Relaxed structures from a DFT study of interstitial O near the interface of amorphous Al2O3 on amorphous InGaZnO4

They can include metastable forms and reference structures, such as a clean host or a free molecule. Learned potentials proposed many of the starting structures, and made any amorphous part.

A periodic cell (Al52Ga20In20O159Zn20), relaxed in r2SCAN:
271
Lattice="11 0 0 0 11 0 0 0 25.6374" pbc="T T T"
O 7.602 9.483 0.245
Ga 8.311 3.739 0.324
O 0.299 9.923 0.262
In 2.589 3.944 0.5
Zn 6.94 0.248 0.668
Zn 3.586 0.526 0.679
O 5.734 7.186 0.678
Ga 5.715 5.297 1.092
O 8.996 5.312 1.095
In 3.601 7.506 1.088
O 1.411 7.716 1.141
In 9.435 9.09 1.087
O 5.888 3.22 1.19
In 10.97 6.14 1.164
O 3.859 5.38 1.325
O 3.114 2.194 1.629
O 9.08 2.646 1.629
O 3.377 9.791 1.585
Zn 10.981 2.888 1.651
O 0.422 0.972 1.768
Zn 1.502 9.638 1.849
O 0.942 4.459 2.175
O 5.824 0.271 2.324
O 9.671 7.519 2.548
O 8.839 10.561 2.546
Ga 5.831 2.091 2.578
O 6.421 5.541 2.883
Zn 8.474 5.782 2.954
Ga 10.413 0.293 3.138
O 4.343 7.689 3.099
Ga 2.878 2.001 3.421
Zn 8.865 2.829 3.538
O 0.439 9.704 3.503
In 4.343 9.87 3.464
O 1.097 6.697 3.704
O 7.171 2.033 3.855
O 4.624 2.661 3.889
Zn 5.018 4.672 3.991
Ga 1.361 4.849 3.959
Ga 10.775 7.953 3.976
O 2.953 0.332 4.128
In 7.465 10.9 4.232
O 1.663 2.974 4.347
O 9.342 4.519 4.261
Zn 2.914 7.104 4.276
In 6.079 7.312 4.309
O 10.106 1.432 4.547
O 6.087 9.381 4.459
O 3.225 5.166 4.558
O 7.964 6.892 5.04
Zn 1.656 10.167 5.012
O 3.014 8.818 5.136
Ga 5.733 2.372 5.509
O 6.182 4.184 5.549
Zn 0.109 2.885 5.625
O 8.815 10.07 5.631
O 10.704 8.085 5.776
O 0.835 4.844 5.862
O 6.634 0.877 6.018
In 8.269 4.967 5.966
O 5.095 6.778 6.13
In 2.784 3.984 6.33
O 4.127 2.268 6.553
In 9.822 0.499 6.712
Zn 0.303 6.465 6.715
In 8.722 8.211 6.665
O 0.89 10.701 6.714
In 3.923 8.254 6.936
Zn 2.739 0.855 7.077
O 1.482 2.481 7.148
O 9.698 2.613 7.054
Zn 5.627 5.337 7.391
O 9.43 6.223 7.378
O 4.183 10.344 7.361
O 1.795 7.574 7.575
O 7.413 4.421 7.814
O 7.011 8.769 7.814
Ga 0.823 9.174 7.793
In 6.37 10.796 7.75
O 3.954 4.46 8.008
O 8.418 0.385 8.342
O 10.12 8.88 8.449
In 8.046 2.543 8.519
Ga 4.347 2.67 8.508
O 6.022 1.87 8.634
In 0.227 3.056 8.738
Zn 8.545 5.501 9.017
O 4.183 8.238 9.05
O 3.289 1.136 9.081
O 10.902 1.063 9.328
O 5.889 6.028 9.319
O 1.904 9.701 9.277
Ga 3.828 10.126 9.261
O 9.457 3.826 9.648
Zn 2.234 7.528 9.552
In 6.29 8.073 9.639
O 5.625 10.373 9.913
Zn 1.591 0.506 9.95
O 1.634 3.884 10.015
Ga 9.958 7.903 10.037
O 8.297 7.037 10.209
In 9.349 0.164 10.339
O 4.487 3.36 10.379
Ga 4.649 5.223 10.374
O 0.451 6.908 10.358
Zn 5.984 1.426 10.553
O 7.932 1.704 10.625
O 3.143 6.346 10.807
Ga 2.823 2.977 11.17
O 9.694 9.334 11.227
O 2.139 1.339 11.593
In 1.144 5.307 11.595
O 3.362 9.329 11.572
In 9.147 3.007 11.687
O 5.894 8.335 11.898
Zn 7.467 6.315 11.961
Ga 4.207 7.426 11.979
O 5.338 5.821 12.093
Zn 5.074 10.248 12.056
O 5.193 1.167 12.239
O 10.963 3.622 12.321
O 10.108 0.967 12.37
O 8.052 4.586 12.442
O 2.757 4.143 12.577
Ga 0.88 1.239 12.884
Ga 9.752 8.929 13.037
Ga 2.194 9.166 12.998
O 8.256 7.769 13.202
O 0.523 8.289 13.28
Zn 4.351 4.665 13.457
O 3.246 7.657 13.525
O 0.494 5.65 13.603
Ga 5.996 1.806 13.731
O 7.838 2.126 13.722
Ga 6.648 8.415 13.788
O 1.583 10.72 13.8
O 5.976 10.106 13.953
O 5.85 3.63 14.062
Al 0.028 4.007 14.112
Al 7.669 4.019 14.074
O 0.639 2.267 14.367
O 9.537 10.02 14.467
Al 0.605 7.052 14.593
In 9.466 1.153 14.691
O 9.37 3.8 14.866
O 7.369 5.576 15.002
O 5.646 7.644 15.228
O 3.431 9.552 15.222
O 5.079 1.289 15.297
O 4.093 5.72 15.259
Al 3.659 7.589 15.328
Al 4.986 10.511 15.355
O 1.974 6.868 15.647
O 10.175 7.333 15.551
Al 1.908 10.466 15.572
O 3.036 3.394 15.748
O 0.704 4.281 15.888
Al 5.769 5.73 15.865
Al 8.643 6.485 15.925
Al 2.438 5.083 15.998
O 7.93 0.401 16.052
Al 1.351 2.521 16.092
Al 9.683 9.151 16.058
O 8.082 8.178 16.168
O 2.206 0.998 16.291
Al 4.561 2.723 16.341
O 0.495 9.657 16.312
O 10.513 1.918 16.577
Al 9.686 3.547 16.709
O 5.699 4.091 16.747
Al 6.519 8.271 16.943
O 5.489 9.76 16.858
O 8.744 10.509 16.96
O 8.864 5.168 17.141
O 8.029 2.79 17.265
O 3.887 7.679 17.278
O 6.546 6.414 17.391
Al 7.228 4.318 17.628
Al 7.975 1.075 17.78
O 2.463 5.245 17.776
O 2.733 10.204 17.774
O 4.29 1.931 17.888
Al 4.155 9.29 17.928
O 1.543 2.635 18.042
Al 0.966 9.629 18.059
Al 2.622 1.073 18.159
Al 2.687 6.884 18.337
O 10.324 3.595 18.485
O 6.518 0.533 18.642
O 1.363 7.992 18.557
O 10.209 9.163 18.614
Al 10.875 1.854 18.675
Al 1.156 4.346 18.664
O 6.759 8.522 18.713
O 0.853 0.258 18.828
O 0.129 5.801 18.916
O 9.303 1.01 18.981
Al 7.191 6.801 19.135
Al 9.457 5.099 19.224
O 7.465 4.773 19.324
O 8.936 6.868 19.312
Al 10.688 7.5 19.292
Al 5.15 1.531 19.432
O 4.568 9.351 19.676
Al 9.493 10.398 19.684
Al 6.41 9.998 19.779
O 3.357 0.937 19.89
O 3.459 6.754 19.929
O 1.909 4.277 20.343
O 5.996 2.829 20.441
O 5.954 6.412 20.362
O 0.5 1.968 20.456
O 8.009 10.164 20.522
Al 0.986 0.239 20.733
Al 6.162 4.647 20.796
Al 4.857 7.786 20.768
O 5.584 0.377 20.871
O 9.774 4.744 20.949
O 2.09 9.8 20.871
Al 3.778 10.528 20.949
O 0.109 7.517 21.022
Al 2.966 5.512 21.073
O 10.458 10.418 21.118
Al 1.34 3.037 21.495
O 6.208 8.789 21.499
O 4.391 4.605 21.649
Al 6.613 1.681 21.807
Al 0.06 5.817 21.822
Al 1.674 8.206 21.788
O 3.615 8.225 22.028
Al 7.61 9.621 22.147
O 1.826 6.303 22.162
O 8.281 2.357 22.252
O 7.203 4.872 22.308
Al 8.887 4.205 22.396
O 2.721 2.484 22.521
O 1.02 0.509 22.553
O 0.45 3.999 22.643
O 3.889 10.951 22.765
Al 4.171 3.398 22.93
Al 10.628 10.269 22.894
O 7.007 0.117 23.01
O 9.078 9.093 23.013
O 5.638 2.427 23.125
O 9.799 5.958 23.107
Al 2.494 0.877 23.325
O 0.789 8.887 23.296
O 5.045 6.442 23.635
Al 6.602 5.767 23.726
Al 4.164 7.911 23.652
Al 5.373 10.831 23.74
Al 9.295 7.48 23.782
Al 8.719 1.728 23.87
O 10.016 0.543 24.208
O 9.331 3.547 24.211
O 7.599 7.172 24.215
Al 0.115 3.943 24.339
O 5.378 9.131 24.274
O 4.087 3.49 24.698
O 2.847 8.051 24.781
O 2.168 0.543 24.983
Al 5.738 2.658 25.025
Al 1.065 8.406 25.028
O 6.712 4.606 25.106
O 5.216 0.823 25.219
O 7.522 1.956 25.183
O 1.02 5.155 25.216
O 10.287 7.676 25.247
Al 6.58 8.227 25.223
O 0.598 2.585 25.361
Al 0.463 0.752 25.525

A periodic cell (Al52Ga20In20O159Zn20, charge -1, net moment 1 μB), relaxed in r2SCAN:
271
Lattice="11 0 0 0 11 0 0 0 25.6374" pbc="T T T"
O 7.605 9.473 0.237
O 0.309 9.912 0.246
Ga 8.318 3.732 0.318
In 2.593 3.935 0.491
Zn 6.94 0.235 0.675
Zn 3.607 0.525 0.695
O 5.741 7.173 0.665
Ga 5.717 5.285 1.083
O 8.996 5.308 1.086
In 3.61 7.505 1.08
O 1.42 7.71 1.129
In 9.442 9.092 1.076
O 5.884 3.212 1.18
In 10.974 6.135 1.168
O 3.861 5.377 1.306
O 3.109 2.195 1.632
O 9.092 2.642 1.617
Zn 10.992 2.876 1.647
O 3.379 9.782 1.58
O 0.42 0.959 1.756
Zn 1.504 9.636 1.843
O 0.946 4.45 2.166
O 5.793 0.276 2.302
O 9.671 7.517 2.526
O 8.836 10.56 2.532
Ga 5.829 2.091 2.577
O 6.42 5.535 2.867
Zn 8.467 5.785 2.947
Ga 10.409 0.292 3.135
O 4.35 7.686 3.086
Ga 2.87 2.008 3.428
Zn 8.876 2.831 3.53
O 0.435 9.703 3.488
In 4.328 9.872 3.47
O 1.096 6.696 3.669
O 7.186 2.028 3.824
O 4.622 2.66 3.886
Zn 5.016 4.679 3.986
Ga 1.349 4.85 3.955
Ga 10.774 7.948 3.955
O 2.928 0.331 4.118
O 9.351 4.526 4.244
In 7.469 10.915 4.233
O 1.644 2.977 4.345
Zn 2.918 7.094 4.262
In 6.081 7.321 4.299
O 6.091 9.393 4.434
O 10.107 1.439 4.534
O 3.217 5.16 4.538
O 7.967 6.897 5.012
Zn 1.635 10.161 5.022
O 2.997 8.815 5.102
Ga 5.703 2.396 5.527
O 6.185 4.195 5.529
Zn 0.102 2.898 5.638
O 8.815 10.098 5.636
O 10.692 8.094 5.743
O 0.832 4.879 5.854
O 6.619 0.902 5.997
In 8.29 4.979 5.959
O 5.059 6.79 6.091
In 2.768 4.021 6.346
O 4.103 2.308 6.552
In 9.818 0.515 6.741
Zn 0.31 6.508 6.722
In 8.73 8.228 6.658
O 0.886 10.724 6.722
In 3.912 8.283 6.916
O 9.688 2.63 7.047
Zn 2.716 0.901 7.065
O 1.46 2.522 7.159
O 4.147 10.387 7.282
Zn 5.627 5.367 7.368
O 9.436 6.247 7.363
O 1.78 7.63 7.581
O 6.993 8.782 7.749
In 6.382 10.822 7.725
O 7.417 4.455 7.786
Ga 0.839 9.236 7.857
O 3.949 4.496 8
O 8.417 0.415 8.358
In 8.032 2.579 8.52
Ga 4.331 2.712 8.54
O 10.126 8.916 8.451
O 6.011 1.934 8.619
In 0.216 3.09 8.771
Zn 8.516 5.553 9.014
O 4.169 8.311 9.012
O 3.27 1.166 9.058
Ga 3.846 10.207 9.185
O 5.886 6.068 9.253
O 1.932 9.748 9.328
O 10.911 1.087 9.354
O 9.426 3.864 9.626
Zn 2.239 7.575 9.565
In 6.279 8.124 9.602
O 5.635 10.447 9.784
Zn 1.605 0.536 10.02
O 1.587 3.989 10.021
Ga 9.955 7.966 10.064
O 8.306 7.106 10.17
Ga 4.647 5.276 10.331
In 9.352 0.234 10.399
O 4.428 3.41 10.389
O 0.457 6.995 10.41
Zn 5.98 1.34 10.523
O 7.917 1.748 10.62
O 3.161 6.395 10.76
Ga 2.749 3.084 11.188
O 9.777 9.407 11.263
O 2.089 1.438 11.616
In 9.096 3.105 11.681
In 1.117 5.425 11.677
O 5.927 8.371 11.705
O 3.406 9.336 11.823
Ga 4.239 7.502 11.944
O 5.358 5.864 12.021
Zn 7.379 6.476 11.954
O 5.196 1.123 12.225
O 10.906 3.738 12.299
Zn 5.159 10.179 12.297
O 8.057 4.737 12.405
O 10.058 1.057 12.457
O 2.703 4.249 12.593
Ga 0.865 1.24 12.949
Ga 9.816 8.977 13.074
O 8.316 7.817 13.174
Ga 2.286 9.091 13.293
Zn 4.263 4.92 13.425
O 3.247 7.32 13.477
O 0.513 8.29 13.483
Ga 5.87 2.059 13.608
O 7.734 2.26 13.579
O 0.407 5.686 13.729
O 1.479 10.743 13.831
O 5.806 3.854 14.019
Al 7.677 4.121 14.011
Al -0.001 4.015 14.105
O 6.18 10.067 14.058
Ga 6.968 8.43 14.233
O 0.797 2.415 14.319
O 9.443 10.054 14.51
In 9.248 1.193 14.67
O 9.346 3.725 14.838
Al 0.507 7.047 14.783
O 7.416 5.608 15.013
O 3.046 9.219 15.093
O 5.142 1.447 15.239
O 5.583 7.542 15.247
Al 3.607 7.489 15.286
O 4.057 5.649 15.365
Al 1.857 10.435 15.584
Al 6 10.944 15.589
O 2.995 3.37 15.802
Al 5.778 5.645 15.815
O 1.929 6.776 15.754
O 10.074 7.372 15.786
O 7.592 0.591 15.955
O 0.618 4.24 16.018
O 7.873 8.272 15.987
Al 1.331 2.474 16.066
Al 2.396 5.031 16.063
Al 8.523 6.506 16.116
Al 9.669 9.215 16.105
O 2.198 0.968 16.294
Al 4.541 2.745 16.357
O 0.439 9.668 16.374
O 10.485 1.845 16.473
Al 9.76 3.515 16.688
O 5.741 4.061 16.77
O 5.452 9.778 16.782
Al 6.327 8.181 16.935
O 8.89 5.094 17.172
O 8.815 10.317 17.244
O 8.108 2.72 17.3
O 6.697 6.386 17.33
O 3.998 7.665 17.319
Al 7.279 4.201 17.647
Al 8.045 0.956 17.709
O 2.706 10.179 17.747
O 2.509 5.197 17.836
O 4.306 1.896 17.874
Al 4.147 9.327 17.879
Al 2.621 1.047 18.14
O 1.532 2.58 18.061
Al 0.974 9.595 18.091
Al 2.748 6.859 18.327
O 10.349 3.541 18.504
O 6.532 0.49 18.61
O 1.409 7.945 18.552
Al 10.891 1.823 18.744
Al 1.167 4.302 18.664
O 6.708 8.467 18.677
O 10.293 9.117 18.744
O 0.863 0.229 18.868
O 0.144 5.754 18.92
O 9.318 0.994 19.011
Al 7.211 6.768 19.123
Al 9.474 5.053 19.204
O 7.472 4.739 19.327
O 8.956 6.839 19.264
Al 10.734 7.447 19.3
Al 5.173 1.495 19.412
O 4.566 9.348 19.649
Al 6.414 9.97 19.738
Al 9.498 10.375 19.691
O 3.381 0.907 19.872
O 3.481 6.729 19.939
O 5.965 6.384 20.34
O 6.004 2.801 20.428
O 1.918 4.247 20.355
O 0.509 1.938 20.504
O 8.007 10.091 20.495
Al 4.863 7.766 20.743
Al 0.978 0.205 20.761
Al 6.172 4.62 20.782
O 5.61 0.351 20.856
O 9.777 4.727 20.947
O 2.088 9.774 20.877
Al 3.784 10.502 20.934
O 0.126 7.472 21.033
Al 2.978 5.485 21.071
O 10.431 10.428 21.155
Al 1.36 3.019 21.511
O 6.203 8.752 21.496
O 4.406 4.577 21.642
Al 6.622 1.657 21.791
Al 0.077 5.781 21.829
Al 1.686 8.176 21.791
O 3.624 8.212 22.016
Al 7.609 9.589 22.13
O 8.286 2.339 22.248
O 1.849 6.273 22.172
O 7.207 4.853 22.3
Al 8.887 4.183 22.389
O 2.734 2.456 22.529
O 1.036 0.465 22.584
O 0.464 3.986 22.647
O 3.905 10.931 22.754
Al 4.185 3.374 22.923
Al 10.624 10.245 22.913
O 7.021 0.094 22.996
O 9.073 9.067 23.016
O 5.649 2.402 23.116
O 9.81 5.931 23.113
Al 2.513 0.848 23.333
O 0.785 8.853 23.294
O 5.05 6.423 23.626
Al 4.176 7.897 23.638
Al 6.606 5.749 23.717
Al 5.388 10.815 23.73
Al 9.303 7.456 23.782
Al 8.719 1.708 23.867
O 10.015 0.527 24.215
O 9.334 3.528 24.205
O 7.606 7.15 24.21
Al 0.114 3.937 24.34
O 5.39 9.115 24.263
O 4.098 3.476 24.69
O 2.859 8.042 24.769
O 2.189 0.536 24.995
Al 5.747 2.641 25.019
Al 1.075 8.388 25.024
O 6.719 4.589 25.096
O 5.222 0.807 25.206
O 7.525 1.94 25.181
O 1.02 5.149 25.214
O 10.29 7.664 25.246
Al 6.59 8.213 25.213
O 0.609 2.577 25.351
Al 0.475 0.744 25.519

A periodic cell (Al52Ga20In20O159Zn20, net moment 2 μB), relaxed in r2SCAN:
271
Lattice="11 0 0 0 11 0 0 0 25.6374" pbc="T T T"
O 7.604 9.473 0.241
O 0.311 9.911 0.246
Ga 8.325 3.728 0.317
In 2.599 3.937 0.499
Zn 6.961 0.241 0.694
Zn 3.603 0.53 0.699
O 5.744 7.173 0.676
Ga 5.721 5.284 1.085
O 9.003 5.304 1.089
In 3.614 7.505 1.086
O 1.424 7.712 1.141
In 9.443 9.092 1.07
O 5.885 3.215 1.185
In 10.979 6.135 1.174
O 3.866 5.374 1.327
O 3.116 2.196 1.648
O 9.095 2.64 1.625
Zn 10.996 2.879 1.647
O 3.38 9.797 1.601
O 0.425 0.959 1.759
Zn 1.502 9.642 1.842
O 0.95 4.451 2.177
O 5.835 0.283 2.35
O 9.661 7.523 2.529
O 8.822 10.576 2.518
Ga 5.825 2.107 2.588
O 6.418 5.536 2.878
Zn 8.465 5.789 2.938
Ga 10.396 0.3 3.126
O 4.342 7.688 3.097
Ga 2.865 2.016 3.441
Zn 8.877 2.844 3.53
O 0.423 9.711 3.486
In 4.313 9.876 3.491
O 1.076 6.696 3.684
O 7.173 2.076 3.853
O 4.616 2.679 3.898
Zn 4.996 4.695 3.976
Ga 1.341 4.852 3.967
Ga 10.76 7.959 3.955
O 2.934 0.352 4.162
O 9.358 4.539 4.247
In 7.432 10.926 4.202
Zn 2.896 7.105 4.252
In 6.074 7.325 4.304
O 1.643 2.985 4.363
O 10.107 1.445 4.536
O 6.066 9.395 4.471
O 3.208 5.174 4.564
O 7.959 6.904 5.02
Zn 1.615 10.175 5.016
O 2.974 8.823 5.102
Ga 5.711 2.415 5.52
Zn 0.112 2.905 5.648
O 6.163 4.229 5.554
O 8.787 10.1 5.599
O 10.683 8.114 5.747
O 0.831 4.886 5.876
O 6.618 0.918 5.998
In 8.303 4.992 5.956
O 5.056 6.797 6.108
In 2.77 4.049 6.374
O 4.112 2.341 6.574
In 8.717 8.241 6.64
In 9.788 0.528 6.68
Zn 0.301 6.522 6.716
O 0.867 10.748 6.717
In 3.893 8.29 6.906
Zn 2.715 0.91 7.05
O 9.694 2.639 7.05
O 1.475 2.538 7.18
Zn 5.643 5.355 7.34
O 4.147 10.393 7.281
O 9.43 6.26 7.368
O 1.763 7.649 7.572
O 6.986 8.792 7.733
In 6.376 10.823 7.71
O 7.423 4.456 7.786
Ga 0.815 9.255 7.838
O 3.96 4.511 8.062
O 8.42 0.42 8.336
O 10.104 8.942 8.449
In 8.032 2.573 8.516
Ga 4.33 2.688 8.544
O 6.014 1.919 8.633
In 0.206 3.09 8.772
Zn 8.528 5.549 9.014
O 4.154 8.309 9.009
O 3.265 1.15 9.062
O 5.872 6.06 9.236
Ga 3.84 10.207 9.179
O 1.918 9.746 9.321
O 10.913 1.109 9.401
O 9.412 3.858 9.633
Zn 2.201 7.609 9.55
In 6.267 8.119 9.565
O 5.633 10.422 9.797
Zn 1.603 0.526 10.031
O 1.573 3.993 10.035
Ga 9.928 7.977 10.046
Ga 4.554 5.252 10.206
O 8.283 7.111 10.153
In 9.344 0.214 10.366
O 4.408 3.386 10.393
O 0.429 7.006 10.39
Zn 5.984 1.317 10.524
O 7.919 1.726 10.623
O 3.115 6.392 10.726
Ga 2.734 3.071 11.183
O 9.764 9.408 11.261
O 2.084 1.434 11.629
In 9.076 3.087 11.69
In 1.093 5.45 11.653
O 5.917 8.28 11.679
O 3.414 9.326 11.821
Zn 7.338 6.495 11.932
Ga 4.198 7.482 11.906
O 5.308 5.806 11.961
O 5.21 1.097 12.227
O 10.868 3.788 12.289
Zn 5.163 10.149 12.305
O 8.048 4.765 12.384
O 10.058 1.079 12.503
O 2.719 4.276 12.574
Ga 0.872 1.233 12.977
Ga 9.813 8.956 13.066
O 8.303 7.807 13.161
Ga 2.289 9.096 13.298
Zn 4.27 4.928 13.422
O 3.262 7.302 13.468
O 0.521 8.29 13.47
Ga 5.872 2.064 13.594
O 7.736 2.288 13.578
O 0.456 5.698 13.716
O 1.483 10.741 13.852
O 5.807 3.87 13.97
Al 7.689 4.149 14.005
O 6.18 10.049 14.045
Al 0.009 4.043 14.105
O 0.917 2.503 14.26
Ga 6.992 8.424 14.262
O 9.427 10.019 14.504
In 9.217 1.152 14.651
O 9.354 3.79 14.81
Al 0.523 7.054 14.781
O 7.404 5.622 15.009
O 3.061 9.216 15.078
O 5.143 1.456 15.222
Al 3.623 7.489 15.286
O 5.589 7.548 15.258
O 4.07 5.646 15.354
Al 1.877 10.426 15.611
Al 5.983 10.939 15.576
O 3.01 3.381 15.812
Al 5.782 5.66 15.842
O 1.944 6.782 15.751
O 10.08 7.359 15.771
O 7.575 0.576 15.942
Al 1.346 2.484 16.038
O 0.624 4.249 16.019
O 7.883 8.262 16.002
Al 2.402 5.038 16.067
Al 8.531 6.493 16.117
Al 9.679 9.202 16.106
O 2.205 0.978 16.285
O 10.482 1.852 16.329
Al 4.545 2.741 16.363
O 0.444 9.657 16.373
Al 9.764 3.508 16.66
O 5.757 4.052 16.753
O 5.45 9.779 16.782
Al 6.333 8.186 16.951
O 8.887 5.08 17.168
O 8.826 10.322 17.227
O 8.122 2.701 17.275
O 6.693 6.387 17.339
O 4.002 7.665 17.319
Al 7.29 4.175 17.648
Al 8.046 0.943 17.701
O 2.701 10.173 17.713
O 2.516 5.198 17.837
O 4.311 1.888 17.874
Al 4.147 9.327 17.884
Al 2.62 1.046 18.138
O 1.52 2.571 18.057
Al 0.97 9.589 18.097
Al 2.755 6.86 18.333
O 10.346 3.519 18.487
O 6.54 0.485 18.612
O 1.411 7.94 18.553
Al 1.174 4.3 18.656
O 6.721 8.468 18.685
O 10.29 9.11 18.741
Al 10.908 1.828 18.812
O 0.876 0.225 18.879
O 0.141 5.741 18.91
O 9.338 0.984 18.993
Al 7.215 6.762 19.128
Al 9.474 5.038 19.204
O 7.477 4.722 19.324
O 8.96 6.826 19.262
Al 10.735 7.436 19.297
Al 5.178 1.487 19.416
O 4.567 9.343 19.647
Al 9.506 10.368 19.698
Al 6.42 9.965 19.751
O 3.383 0.895 19.867
O 3.488 6.725 19.941
O 5.971 6.375 20.342
O 6.005 2.794 20.433
O 1.923 4.241 20.351
O 0.519 1.929 20.535
O 8.014 10.105 20.504
Al 4.87 7.76 20.747
Al 0.996 0.189 20.777
Al 6.174 4.612 20.787
O 5.61 0.345 20.859
O 9.786 4.711 20.946
O 2.102 9.762 20.88
Al 3.796 10.498 20.942
O 0.134 7.459 21.029
Al 2.986 5.479 21.071
O 10.444 10.418 21.157
Al 1.376 3.023 21.524
O 6.213 8.753 21.485
O 4.409 4.571 21.647
Al 6.623 1.651 21.8
Al 0.081 5.772 21.834
Al 1.695 8.168 21.796
O 3.634 8.203 22.022
Al 7.614 9.589 22.137
O 1.854 6.269 22.17
O 8.288 2.334 22.25
O 7.21 4.849 22.302
Al 8.888 4.177 22.39
O 2.743 2.45 22.536
O 1.048 0.446 22.594
O 0.478 3.991 22.654
O 3.915 10.927 22.764
Al 4.191 3.372 22.933
Al 10.629 10.235 22.919
O 7.023 0.091 23.003
O 9.078 9.062 23.019
O 5.653 2.396 23.126
O 9.811 5.926 23.11
Al 2.522 0.843 23.342
O 0.789 8.839 23.295
O 5.053 6.416 23.637
Al 4.181 7.891 23.646
Al 6.611 5.745 23.721
Al 5.394 10.812 23.747
Al 9.307 7.45 23.785
Al 8.723 1.705 23.869
O 10.02 0.525 24.216
O 9.34 3.526 24.206
O 7.61 7.146 24.216
Al 0.119 3.939 24.345
O 5.395 9.108 24.266
O 4.102 3.473 24.7
O 2.865 8.041 24.778
O 2.192 0.537 25.004
Al 5.752 2.638 25.027
Al 1.078 8.382 25.028
O 6.725 4.586 25.102
O 5.233 0.802 25.229
O 7.533 1.94 25.188
O 1.026 5.15 25.222
Al 6.594 8.209 25.219
O 10.295 7.658 25.251
O 0.613 2.577 25.356
Al 0.477 0.744 25.519
